Relaxed crystal structures

AlTi3N5 (P63/mmc), relaxed in r2SCAN:
{"group": "P6_3/mmc", "cell": {"a": 3.148, "c": 28.335}, "sites": [["Al", "2c", "1/3", "2/3", 0.25], ["Ti", "2a", 0, 0, 0], ["Ti", "4f", "1/3", "2/3", 0.1044], ["N", "2b", 0, 0, 0.25], ["N", "4f", "1/3", "2/3", 0.0367], ["N", "4f", "1/3", "2/3", 0.6225]]}

AlTi3N5 (Cmcm), relaxed in r2SCAN:
{"group": "Cmcm", "cell": {"a": 2.858, "b": 9.566, "c": 12.445}, "sites": [["Al", "4a", 0, 0, 0], ["Ti", "8f", 0, 0.2589, 0.1115], ["Ti", "4c", 0, 0.5092, 0.25], ["N", "4c", 0, 0.1604, 0.25], ["N", "8f", 0, 0.3665, 0.548], ["N", "8f", 0, 0.0947, 0.6465]]}

AlTi3N5 (Cm), relaxed in r2SCAN:
{"group": "Im", "cell": {"a": 6.763, "b": 3.87, "c": 7.293, "beta": 89.41}, "sites": [["Al", "2a", 0.4, 0, 0.2], ["Ti", "2a", 0.7862, 0, 0.3436], ["Ti", "2a", 0.5902, 0, 0.6924], ["Ti", "2a", 0.1945, 0, 0.5481], ["N", "2a", 0.4983, 0, 0.4495], ["N", "2a", 0.12, 0, 0.2762], ["N", "2a", 0.3215, 0, 0.7977], ["N", "2a", 0.8773, 0, 0.6153], ["N", "2a", 0.6584, 0, 0.0928]]}

ScTi3N5 (Cm), relaxed in r2SCAN:
{"group": "Im", "cell": {"a": 7.374, "b": 3.977, "c": 7.005, "beta": 90.2}, "sites": [["Sc", "2a", 0.4, 0, 0.2], ["Ti", "2a", 0.7515, 0, 0.4126], ["Ti", "2a", 0.6098, 0, 0.8111], ["Ti", "2a", 0.2644, 0, 0.5948], ["N", "2a", 0.5068, 0, 0.5071], ["N", "2a", 0.1372, 0, 0.3471], ["N", "2a", 0.3306, 0, 0.8783], ["N", "2a", 0.8372, 0, 0.671], ["N", "2a", 0.6866, 0, 0.1206]]}

AlTi3N5 (P63/mmc), relaxed in r2SCAN:
{"group": "P6_3/mmc", "cell": {"a": 3.245, "c": 21.524}, "sites": [["Ti", "2a", 0, 0, 0], ["Al", "2b", 0, 0, 0.25], ["Ti", "4f", "1/3", "2/3", 0.1349], ["N", "2c", "1/3", "2/3", 0.25], ["N", "4f", "1/3", "2/3", 0.0462], ["N", "4e", 0, 0, 0.1532]]}

AlTi3N5 (P3m1), relaxed in r2SCAN:
{"group": "P3m1", "cell": {"a": 3.037, "c": 84.072}, "sites": [["N", "1a", 0, 0, 0.0035], ["Ti", "1b", "1/3", "2/3", 0.0122], ["N", "1c", "2/3", "1/3", 0.0305], ["Ti", "1a", 0, 0, 0.0437], ["N", "1b", "1/3", "2/3", 0.0583], ["Ti", "1c", "2/3", "1/3", 0.0727], ["N", "1a", 0, 0, 0.0872], ["Ti", "1b", "1/3", "2/3", 0.1015], ["N", "1c", "2/3", "1/3", 0.1159], ["Ti", "1a", 0, 0, 0.1303], ["N", "1b", "1/3", "2/3", 0.1447], ["Ti", "1c", "2/3", "1/3", 0.1591], ["N", "1a", 0, 0, 0.1735], ["Ti", "1b", "1/3", "2/3", 0.1878], ["N", "1c", "2/3", "1/3", 0.2023], ["Ti", "1a", 0, 0, 0.2167], ["N", "1b", "1/3", "2/3", 0.231], ["Ti", "1c", "2/3", "1/3", 0.2454], ["N", "1a", 0, 0, 0.2598], ["Ti", "1b", "1/3", "2/3", 0.2742], ["N", "1c", "2/3", "1/3", 0.2886], ["Ti", "1a", 0, 0, 0.303], ["N", "1b", "1/3", "2/3", 0.3174], ["Ti", "1c", "2/3", "1/3", 0.3318], ["N", "1a", 0, 0, 0.3462], ["Ti", "1b", "1/3", "2/3", 0.3605], ["N", "1c", "2/3", "1/3", 0.375], ["Ti", "1a", 0, 0, 0.3893], ["N", "1b", "1/3", "2/3", 0.4037], ["Ti", "1c", "2/3", "1/3", 0.4181], ["N", "1a", 0, 0, 0.4325], ["Ti", "1b", "1/3", "2/3", 0.4469], ["N", "1c", "2/3", "1/3", 0.4613], ["Ti", "1a", 0, 0, 0.4757], ["N", "1b", "1/3", "2/3", 0.4901], ["Ti", "1c", "2/3", "1/3", 0.5046], ["N", "1a", 0, 0, 0.5188], ["Ti", "1b", "1/3", "2/3", 0.5331], ["N", "1c", "2/3", "1/3", 0.5476], ["Ti", "1a", 0, 0, 0.5628], ["N", "1b", "1/3", "2/3", 0.5747], ["Al", "1b", "1/3", "2/3", 0.597], ["N", "1c", "2/3", "1/3", 0.6046], ["Al", "1c", "2/3", "1/3", 0.627], ["N", "1b", "1/3", "2/3", 0.6346], ["Al", "1b", "1/3", "2/3", 0.657], ["N", "1c", "2/3", "1/3", 0.6646], ["Al", "1c", "2/3", "1/3", 0.687], ["N", "1b", "1/3", "2/3", 0.6946], ["Al", "1b", "1/3", "2/3", 0.717], ["N", "1c", "2/3", "1/3", 0.7246], ["Al", "1c", "2/3", "1/3", 0.747], ["N", "1b", "1/3", "2/3", 0.7546], ["Al", "1b", "1/3", "2/3", 0.777], ["N", "1c", "2/3", "1/3", 0.7845], ["Ti", "1c", "2/3", "1/3", 0.8085], ["N", "1b", "1/3", "2/3", 0.8152], ["N", "1a", 0, 0, 0.8534], ["N", "1a", 0, 0, 0.8664], ["N", "1b", "1/3", "2/3", 0.9038], ["N", "1b", "1/3", "2/3", 0.9168], ["N", "1c", "2/3", "1/3", 0.9542], ["N", "1c", "2/3", "1/3", 0.9672]]}

AlTi3N5 (Pm), relaxed in r2SCAN:
{"group": "Pm", "cell": {"a": 5.26, "b": 3.036, "c": 50.55, "beta": 93.16}, "sites": [["N", "1a", 0, 0, 0.0068], ["N", "1b", 0.4992, 0.5, 0.0068], ["Ti", "1a", 0.3407, 0, 0.0214], ["Ti", "1b", 0.8402, 0.5, 0.0213], ["N", "1a", 0.69, 0, 0.0517], ["N", "1b", 0.19, 0.5, 0.0518], ["Ti", "1a", 0.0338, 0, 0.0738], ["Ti", "1b", 0.5342, 0.5, 0.0739], ["N", "1a", 0.3809, 0, 0.0981], ["N", "1b", 0.8805, 0.5, 0.0981], ["Ti", "1a", 0.7307, 0, 0.1223], ["Ti", "1b", 0.226, 0.5, 0.1218], ["N", "1a", 0.0687, 0, 0.1465], ["N", "1b", 0.5768, 0.5, 0.1458], ["Ti", "1a", 0.409, 0, 0.1698], ["Ti", "1b", 0.9281, 0.5, 0.1734], ["N", "1a", 0.7467, 0, 0.1933], ["N", "1b", 0.277, 0.5, 0.1905], ["Ti", "1b", 0.5942, 0.5, 0.2176], ["N", "1a", 0.4388, 0, 0.2412], ["N", "1b", 0.9087, 0.5, 0.2438], ["Ti", "1a", 0.7773, 0, 0.2648], ["Ti", "1b", 0.2591, 0.5, 0.2615], ["N", "1a", 0.1171, 0, 0.2882], ["N", "1b", 0.6093, 0.5, 0.2889], ["Ti", "1a", 0.4584, 0, 0.3124], ["Ti", "1b", 0.9586, 0.5, 0.3124], ["N", "1a", 0.8008, 0, 0.3366], ["N", "1b", 0.3085, 0.5, 0.336], ["Ti", "1a", 0.141, 0, 0.3601], ["Ti", "1b", 0.6595, 0.5, 0.3633], ["N", "1a", 0.479, 0, 0.3837], ["N", "1b", 1.0093, 0.5, 0.381], ["Ti", "1b", 0.3249, 0.5, 0.4074], ["N", "1a", 0.1717, 0, 0.4315], ["N", "1b", 0.6409, 0.5, 0.4342], ["Ti", "1a", 0.5093, 0, 0.455], ["Ti", "1b", 0.99, 0.5, 0.4516], ["N", "1a", 0.8496, 0, 0.4783], ["N", "1b", 0.3415, 0.5, 0.4791], ["Ti", "1a", 0.188, 0, 0.5024], ["Ti", "1b", 0.692, 0.5, 0.5029], ["N", "1a", 0.5376, 0, 0.5266], ["N", "1b", 1.0377, 0.5, 0.5267], ["Ti", "1a", 0.8855, 0, 0.552], ["Ti", "1b", 0.3849, 0.5, 0.5518], ["N", "1a", 0.228, 0, 0.5718], ["N", "1b", 0.7277, 0.5, 0.5718], ["Al", "1a", 0.2473, 0, 0.6089], ["Al", "1b", 0.7473, 0.5, 0.6088], ["N", "1a", 0.5874, 0, 0.6216], ["N", "1b", 1.0874, 0.5, 0.6216], ["Al", "1a", 0.6071, 0, 0.6588], ["Al", "1b", 1.1071, 0.5, 0.6588], ["N", "1a", 0.2806, 0, 0.6717], ["N", "1b", 0.7806, 0.5, 0.6717], ["Al", "1a", 0.3002, 0, 0.7088], ["Al", "1b", 0.8003, 0.5, 0.7088], ["N", "1a", 0.6403, 0, 0.7217], ["N", "1b", 1.1404, 0.5, 0.7217], ["Al", "1b", 0.1601, 0.5, 0.7589], ["Al", "1a", 0.6599, 0, 0.7588], ["N", "1b", -0.1667, 0.5, 0.7715], ["N", "1a", 0.3335, 0, 0.7715], ["Ti", "1b", -0.1456, -0.5, 0.8113], ["Ti", "1a", 0.3546, 0, 0.8114], ["N", "1b", 0.1933, -0.5, 0.8224], ["N", "1a", 0.6941, 0, 0.8226], ["N", "1a", 0.4339, 0, 0.8831], ["N", "1a", 0.6129, 0, 0.8952], ["N", "1b", 0.1606, 0.5, 0.9386], ["N", "1b", -0.0261, 0.5, 0.947]]}

AlTi3N5 (C2/m), relaxed in r2SCAN:
{"group": "C2/m", "cell": {"a": 21.71, "b": 2.98, "c": 5.816, "beta": 97.71}, "sites": [["Al", "4i", 0.5523, 0, 0.2761], ["Ti", "4i", 0.0822, 0, 0.7896], ["Ti", "4i", 0.691, 0, 0.0975], ["Ti", "4i", 0.6917, 0, 0.5933], ["N", "4i", 0.003, 0, 0.2513], ["N", "4i", 0.6033, 0, 0.037], ["N", "4i", 0.6032, 0, 0.5664], ["N", "4i", 0.2026, 0, 0.3506], ["N", "4i", 0.1999, 0, 0.8503]]}

AlTi3N5 (Pbam), relaxed in r2SCAN:
{"group": "Pbam", "cell": {"a": 9.592, "b": 12.523, "c": 2.855}, "sites": [["Al", "2a", 0, 0, 0], ["Al", "2d", 0, 0.5, 0.5], ["Ti", "4g", -0.0124, 0.2831, 0], ["Ti", "4h", 0.231, 0.1121, 0.5], ["Ti", "4g", 0.265, 0.3712, 0], ["N", "4h", 0.8616, 0.0353, 0.5], ["N", "4g", 0.3727, 0.0615, 0], ["N", "4h", 0.3488, 0.2607, 0.5], ["N", "4g", 0.0946, 0.15, 0], ["N", "4h", 0.1042, 0.3614, 0.5]]}

AlTi3N5 (I-4m2), relaxed in r2SCAN:
{"group": "I-4m2", "cell": {"a": 2.95, "c": 21.565}, "sites": [["Al", "2a", 0, 0, 0], ["Ti", "4f", 0, 0.5, 0.1341], ["Ti", "2d", 0, 0.5, 0.75], ["N", "4f", 0, 0.5, 0.0513], ["N", "4f", 0, 0.5, 0.8463], ["N", "2c", 0, 0.5, 0.25]]}

AlTi3N5 (I41/amd), relaxed in r2SCAN:
{"group": "I4_1/amd", "origin": 2, "cell": {"a": 5.889, "c": 42.521}, "sites": [["Al", "8c", 0, 0, 0], ["Al", "8e", 0.5, 0.25, 0.0246], ["Ti", "16h", 0.2555, 0.75, 0.0439], ["Ti", "16h", 0, 0.0033, 0.0933], ["Ti", "16h", 0.5, 0.0034, 0.0962], ["N", "16h", 0.2319, 0.25, -0.0002], ["N", "16h", 0, -0.021, 0.0502], ["N", "16h", 0.5, -0.0096, 0.0514], ["N", "16h", 0.2503, 0.25, 0.101], ["N", "16h", 0.25, 0.75, 0.0991]]}

AlTi3N5 (P-1), relaxed in r2SCAN:
{"group": "P-1", "cell": {"a": 5.151, "b": 7.913, "c": 10.323, "alpha": 104.63, "beta": 100.74, "gamma": 107.28}, "sites": [["Al", "2i", 0.2195, 0.4121, 0.2273], ["Al", "2i", 0.2527, 0.4675, 0.9178], ["Ti", "2i", 0.0022, 0.0082, 0.7504], ["Ti", "2i", 0.1999, 0.8758, 0.4843], ["Ti", "2i", 0.2042, 0.9038, 1.0045], ["Ti", "2i", 0.3689, 0.7699, 0.7398], ["Ti", "2i", 0.3791, 0.3143, 0.5086], ["Ti", "2i", 0.4176, 0.7797, 0.2336], ["N", "2i", 0.024, 0.7685, 0.6156], ["N", "2i", 0.0391, 0.7678, 0.1243], ["N", "2i", 0.1729, 0.6538, 0.8556], ["N", "2i", 0.1835, 0.1377, 0.1313], ["N", "2i", 0.1821, 0.1456, 0.6284], ["N", "2i", 0.2618, 0.6698, 0.3628], ["N", "2i", 0.3972, 0.0326, 0.8682], ["N", "2i", 0.3973, 0.0568, 0.3827], ["N", "2i", 0.403, 0.5443, 0.1153], ["N", "2i", 0.4702, 0.5722, 0.6275]]}
